Relaxed surfaces of CdMg2Sb2 (Ibca)

Miller indices refer to the conventional cell with roughly a = 13.3 Å, b = 13.3 Å, c = 13.3 Å. A slab's termination, or an adsorbate's site, needn't be the most stable one. Unless it was free, the lattice is the bulk crystal's, which may come from another functional.

A (110) slab (16 Cd, 32 Mg and 32 Sb atoms), relaxed in r2SCAN with the first 40 atoms held:
80
Lattice="11.5839 0 0 -3.9241 10.899 0 0 0 31.3255" pbc="T T F"
Sb 5.684 4.146 11.929
Mg 6.873 9.507 11.929
Sb 9.498 1.147 12.035
Sb 1.744 6.597 12.035
Mg -1.199 6.73 11.969
Cd 4.557 6.92 12.03
Cd 1.095 9.353 12.041
Mg 6.669 1.509 12.142
Mg 2.866 3.872 12.101
Sb -1.896 9.474 12.142
Cd 10.573 2.692 14.151
Mg 2.945 0.185 14.289
Mg 6.771 5.328 14.252
Sb 5.821 8.121 14.312
Sb 5.792 0 14.405
Sb -1.962 5.45 14.405
Sb 1.839 2.778 14.497
Mg 4.714 10.714 14.52
Mg 0.889 5.571 14.558
Cd -2.914 8.207 14.658
Sb 9.556 1.425 16.668
Mg 4.794 7.027 16.708
Mg 0.991 9.39 16.667
Cd 6.565 1.546 16.768
Cd 3.103 3.979 16.779
Mg 8.859 4.17 16.84
Sb 5.916 4.302 16.774
Sb -1.838 9.752 16.774
Mg 0.787 1.392 16.88
Sb 1.976 6.753 16.88
Cd -2.927 8.217 18.89
Mg 8.813 0.003 18.99
Mg 0.772 5.344 19.028
Sb 1.91 2.728 19.143
Sb 5.74 8.178 19.143
Sb 1.939 10.849 19.051
Sb 9.541 5.506 19.236
Mg 3.048 0.112 19.258
Mg 6.591 5.454 19.296
Cd 2.823 8.139 19.397
Sb 1.593 6.68 6.886
Sb 5.815 4.323 7.091
Sb -1.65 9.854 7.088
Sb 9.787 1.194 7.239
Mg 0.962 1.467 7.437
Mg 8.395 3.587 7.659
Mg 4.194 6.48 7.761
Cd -1.088 7.151 7.789
Mg 1.178 9.226 7.793
Cd 7.363 9.573 8.053
Cd 4.84 2.844 9.217
Mg 1.069 5.475 9.427
Mg 4.599 10.882 9.512
Mg 6.714 5.512 9.614
Sb 5.546 8.203 9.609
Sb 1.926 2.74 9.688
Sb 9.578 5.315 9.657
Sb 5.719 0.134 9.774
Cd 10.603 2.545 9.783
Mg -1.136 10.896 9.784
Sb -2.165 9.617 21.384
Mg 6.586 1.316 21.464
Sb 9.517 1.253 21.451
Cd 0.752 1.517 21.539
Mg 2.99 4.029 21.467
Sb 1.622 6.574 21.57
Cd 8.939 4.036 21.714
Sb 5.837 4.156 21.656
Mg 6.581 9.325 21.69
Mg -1.239 6.971 21.76
Cd 3.203 8.197 23.14
Mg 6.905 6.102 23.394
Mg -0.792 10.87 23.392
Mg 0.449 4.773 23.515
Cd 4.753 2.582 23.699
Mg 8.606 0.025 23.784
Sb 1.951 2.507 23.989
Sb 1.912 10.889 23.982
Sb 9.51 5.539 24.062
Sb 5.702 8.421 24.27

A (110) slab (16 Cd, 32 Mg and 32 Sb atoms), relaxed in r2SCAN with the first 50 atoms held:
80
Lattice="11.5839 0 0 -3.9241 10.899 0 0 0 33.2344" pbc="T T F"
Cd 10.573 2.692 11.828
Mg 6.771 5.328 11.929
Mg 2.945 0.185 11.967
Sb 5.821 8.121 11.989
Sb 5.792 0 12.082
Sb -1.962 5.45 12.082
Sb 1.839 2.778 12.174
Mg 0.889 5.571 12.235
Mg 4.714 10.714 12.197
Cd -2.914 8.207 12.335
Sb 9.556 1.425 14.345
Mg 0.991 9.39 14.345
Cd 6.565 1.546 14.446
Mg 4.794 7.027 14.385
Cd 3.103 3.979 14.457
Mg 8.859 4.17 14.517
Sb 5.916 4.302 14.451
Sb -1.838 9.752 14.451
Mg 0.787 1.392 14.558
Sb 1.976 6.753 14.557
Cd -2.927 8.217 16.567
Mg 8.813 0.003 16.667
Mg 0.772 5.344 16.705
Sb 1.939 10.849 16.728
Sb 1.91 2.728 16.82
Sb 5.74 8.178 16.82
Mg 3.048 0.112 16.936
Sb 9.541 5.506 16.913
Mg 6.591 5.454 16.973
Cd 2.823 8.139 17.074
Mg 6.545 1.287 19.124
Mg 3.033 4.065 19.083
Sb -2.08 9.603 19.084
Sb 9.488 1.154 19.19
Cd 0.717 1.477 19.184
Cd 8.839 3.911 19.195
Sb 1.734 6.604 19.19
Sb 5.848 4.031 19.296
Mg -1.095 6.966 19.296
Mg 6.686 9.329 19.256
Cd 2.81 8.148 21.306
Mg 6.766 5.641 21.444
Mg -0.993 10.784 21.406
Sb 1.981 2.678 21.467
Sb 5.782 0.007 21.559
Sb 9.612 5.456 21.559
Mg 8.633 0.129 21.712
Mg 0.875 5.272 21.674
Sb 5.659 8.234 21.652
Cd 4.831 2.765 21.813
Sb -1.765 5.48 7.049
Sb 1.81 2.887 7.231
Sb 5.901 8.124 7.199
Sb 5.648 0.306 7.384
Mg 0.963 5.485 7.457
Mg 7.191 5.718 7.842
Mg 4.19 10.136 7.806
Mg 2.958 0.566 8.071
Cd -0.904 3.006 8.082
Mg -1.2 6.681 9.545
Cd 4.66 7.017 9.5
Cd 1.181 9.434 9.517
Mg 6.925 9.435 9.489
Sb 5.698 4.185 9.61
Sb 9.475 1.092 9.689
Mg 2.88 3.884 9.668
Mg 6.607 1.556 9.79
Sb 1.837 6.717 9.828
Sb -1.852 9.467 9.825
Cd -1.06 7.567 23.152
Mg 8.611 3.525 23.318
Mg 0.577 1.512 23.516
Mg 4.362 6.371 23.523
Cd 7.082 9.636 23.561
Sb 1.693 6.946 23.88
Sb 5.975 4.178 23.986
Mg 1.199 9.747 24.118
Sb -1.793 10.019 24.162
Sb 9.529 1.125 24.29
Cd 6.26 1.269 24.918

A (110) slab (16 Cd, 32 Mg and 32 Sb atoms), relaxed in r2SCAN with the first 50 atoms held:
80
Lattice="11.5839 0 0 -3.9241 10.899 0 0 0 33.2344" pbc="T T F"
Cd 10.573 2.692 11.828
Mg 6.771 5.328 11.929
Mg 2.945 0.185 11.967
Sb 5.821 8.121 11.989
Sb 5.792 0 12.082
Sb -1.962 5.45 12.082
Sb 1.839 2.778 12.174
Mg 0.889 5.571 12.235
Mg 4.714 10.714 12.197
Cd -2.914 8.207 12.335
Sb 9.556 1.425 14.345
Mg 0.991 9.39 14.345
Cd 6.565 1.546 14.446
Mg 4.794 7.027 14.385
Cd 3.103 3.979 14.457
Mg 8.859 4.17 14.517
Sb 5.916 4.302 14.451
Sb -1.838 9.752 14.451
Mg 0.787 1.392 14.558
Sb 1.976 6.753 14.557
Cd -2.927 8.217 16.567
Mg 8.813 0.003 16.667
Mg 0.772 5.344 16.705
Sb 1.939 10.849 16.728
Sb 1.91 2.728 16.82
Sb 5.74 8.178 16.82
Mg 3.048 0.112 16.936
Sb 9.541 5.506 16.913
Mg 6.591 5.454 16.973
Cd 2.823 8.139 17.074
Mg 6.545 1.287 19.124
Mg 3.033 4.065 19.083
Sb -2.08 9.603 19.084
Sb 9.488 1.154 19.19
Cd 0.717 1.477 19.184
Cd 8.839 3.911 19.195
Sb 1.734 6.604 19.19
Sb 5.848 4.031 19.296
Mg -1.095 6.966 19.296
Mg 6.686 9.329 19.256
Cd 2.81 8.148 21.306
Mg 6.766 5.641 21.444
Mg -0.993 10.784 21.406
Sb 1.981 2.678 21.467
Sb 5.782 0.007 21.559
Sb 9.612 5.456 21.559
Mg 8.633 0.129 21.712
Mg 0.875 5.272 21.674
Sb 5.659 8.234 21.652
Cd 4.831 2.765 21.813
Sb -1.766 5.46 7.056
Sb 1.805 2.855 7.218
Sb 5.915 8.103 7.21
Sb 5.635 0.213 7.358
Mg 0.962 5.453 7.457
Mg 4.2 10.118 7.803
Mg 7.192 5.696 7.863
Mg 2.965 0.539 8.056
Cd -0.903 2.98 8.084
Mg -1.184 6.673 9.546
Cd 4.675 6.985 9.52
Cd 1.177 9.399 9.542
Mg 6.925 9.435 9.502
Sb 5.696 4.161 9.63
Sb 9.458 1.078 9.691
Mg 6.58 1.526 9.735
Mg 2.881 3.867 9.655
Sb 1.843 6.688 9.822
Sb -1.852 9.455 9.828
Cd -1.062 7.568 23.149
Mg 8.616 3.529 23.321
Mg 0.579 1.512 23.516
Mg 4.36 6.367 23.52
Cd 7.082 9.635 23.562
Sb 1.693 6.946 23.882
Sb 5.976 4.175 23.987
Mg 1.19 9.743 24.119
Sb -1.793 10.019 24.163
Sb 9.529 1.126 24.294
Cd 6.284 1.267 24.883

A (101) slab (16 Cd, 32 Mg and 32 Sb atoms), relaxed in r2SCAN with the first 40 atoms held:
80
Lattice="11.5839 0 0 -3.8397 10.9291 0 0 0 31.2599" pbc="T T F"
Mg 10.541 2.751 11.919
Sb 5.958 8.09 11.916
Cd 2.875 0.239 12.008
Mg 6.818 5.273 11.998
Sb 5.792 0 12.101
Sb -1.92 5.465 12.101
Mg 0.927 5.656 12.204
Cd 4.869 10.69 12.193
Sb 1.786 2.839 12.286
Mg -2.797 8.178 12.283
Cd 4.883 7.025 14.309
Mg 1.006 9.391 14.312
Sb 9.593 1.411 14.371
Mg 6.643 1.489 14.387
Mg 3.085 4.011 14.541
Sb 5.9 4.212 14.464
Sb -1.812 9.676 14.464
Mg 0.824 1.311 14.616
Cd 8.891 4.184 14.619
Sb 2.033 6.768 14.556
Mg -2.898 8.25 16.645
Sb 2.128 10.804 16.641
Cd 0.769 5.387 16.734
Mg 5.072 10.928 16.724
Sb 1.962 2.714 16.827
Sb 5.834 8.178 16.827
Cd 3.155 0.041 16.919
Mg 6.597 5.429 16.929
Sb 9.54 5.552 17.012
Mg 2.983 8.106 17.008
Cd 6.617 1.243 19.035
Mg 3.1 4.116 19.038
Mg 0.839 1.417 19.113
Sb -1.949 9.589 19.097
Sb 9.608 1.216 19.189
Sb 1.896 6.68 19.189
Mg 8.865 3.938 19.266
Sb 5.915 4.017 19.282
Mg -0.922 6.966 19.341
Cd 6.786 9.332 19.344
Sb -1.737 5.375 6.928
Sb 1.921 2.864 7.22
Sb 6.135 8.283 7.191
Sb 5.469 0.108 7.395
Mg 4.702 2.769 7.52
Mg 0.975 5.514 7.524
Mg 2.705 0.286 7.937
Cd 7.292 5.823 7.915
Cd 4.139 9.999 7.888
Mg -0.895 2.931 7.966
Cd -1.197 6.583 9.466
Mg 4.79 7.026 9.494
Mg 6.978 9.599 9.516
Sb 5.737 4.185 9.649
Sb 9.482 1.178 9.695
Mg 6.65 1.485 9.798
Cd 2.788 3.923 9.833
Sb 1.942 6.807 9.767
Mg 1.069 9.49 9.807
Sb -1.818 9.425 9.874
Sb 2.228 2.62 21.356
Mg 2.837 8.136 21.449
Mg -0.867 10.702 21.483
Sb 2.028 10.892 21.513
Sb -1.803 5.31 21.598
Cd 6.791 5.435 21.648
Mg 8.735 0.139 21.738
Cd 1.114 5.22 21.668
Sb 5.719 8.127 21.723
Mg 5.041 2.688 21.919
Cd 0.582 1.479 23.234
Mg 8.638 3.436 23.427
Mg -0.995 7.258 23.362
Mg 4.533 6.285 23.631
Mg 7.159 9.565 23.616
Cd 1.1 9.472 23.744
Sb 1.812 6.765 24.016
Sb 6.036 4.069 24.121
Sb -1.69 9.845 24.125
Sb 9.69 1.026 24.283

A (011) slab (16 Cd, 32 Mg and 32 Sb atoms), relaxed in r2SCAN with the first 40 atoms held:
80
Lattice="11.5839 0 0 3.8201 10.9359 0 0 0 31.3121" pbc="T T F"
Sb 9.746 6.919 11.913
Cd 4.557 1.395 12
Mg 4.889 9.413 12.022
Mg 10.384 1.247 12.135
Sb 5.821 3.972 12.098
Sb 13.523 9.44 12.098
Mg 10.708 9.701 12.061
Cd 8.67 4.315 12.196
Mg 12.575 6.646 12.173
Sb 1.744 1.238 12.283
Mg 4.794 5.502 14.242
Cd 8.657 7.987 14.299
Mg 12.473 2.912 14.43
Sb 9.504 10.859 14.353
Mg 6.771 2.526 14.488
Sb 9.622 2.719 14.459
Sb 5.74 8.187 14.459
Sb 1.976 5.515 14.565
Cd 14.407 8.387 14.619
Mg 6.686 10.872 14.677
Sb 5.916 4.2 16.635
Cd 10.573 1.123 16.723
Mg 10.489 9.728 16.745
Sb 1.839 1.466 16.821
Mg 8.859 4.191 16.783
Sb 9.541 6.934 16.821
Cd 3.103 4.043 16.918
Mg 12.356 6.673 16.858
Mg 6.591 6.96 16.896
Sb 13.318 9.455 17.006
Cd 6.565 2.82 19.022
Mg 6.766 10.928 18.964
Sb 9.556 2.672 19.076
Sb 5.792 0 19.182
Mg 12.371 2.84 19.211
Sb 1.91 5.468 19.182
Mg 3.033 8.096 19.153
Cd 8.839 8.116 19.342
Sb 5.848 8.264 19.288
Mg 8.639 0.008 19.399
Sb 13.706 9.499 6.93
Sb 9.681 6.819 7.139
Sb 1.616 1.602 7.163
Sb 5.548 3.892 7.392
Mg 2.768 4.166 7.514
Mg 10.373 1.137 7.809
Cd 7.066 6.228 7.767
Cd 11.099 9.133 7.83
Mg 4.818 9.833 7.751
Mg 4.251 1.409 8.025
Mg 10.614 5.481 9.397
Cd 14.177 8.34 9.489
Mg 8.607 8.213 9.605
Mg 6.862 2.667 9.661
Sb 5.737 8.072 9.66
Sb 9.69 10.909 9.697
Sb 13.453 5.468 9.76
Cd 1.128 2.594 9.865
Sb 9.682 2.825 9.852
Mg 4.719 5.364 9.856
Sb 2.176 1.462 21.331
Sb 5.8 4.144 21.406
Mg 8.788 4.063 21.502
Mg 2.998 4.262 21.529
Cd 12.358 6.838 21.566
Sb 13.672 9.467 21.571
Mg 5.017 1.148 21.727
Mg 6.516 6.851 21.686
Sb 9.502 6.891 21.822
Cd 5.011 9.787 21.886
Cd 12.14 2.796 23.094
Mg 8.585 0.226 23.363
Mg 3.292 7.594 23.409
Mg 8.369 8.982 23.403
Cd 6.713 2.774 23.631
Mg 10.632 5.398 23.893
Sb 13.399 5.31 23.954
Sb 9.563 2.834 24.132
Sb 5.837 8.192 24.087
Sb 5.992 0.2 24.299
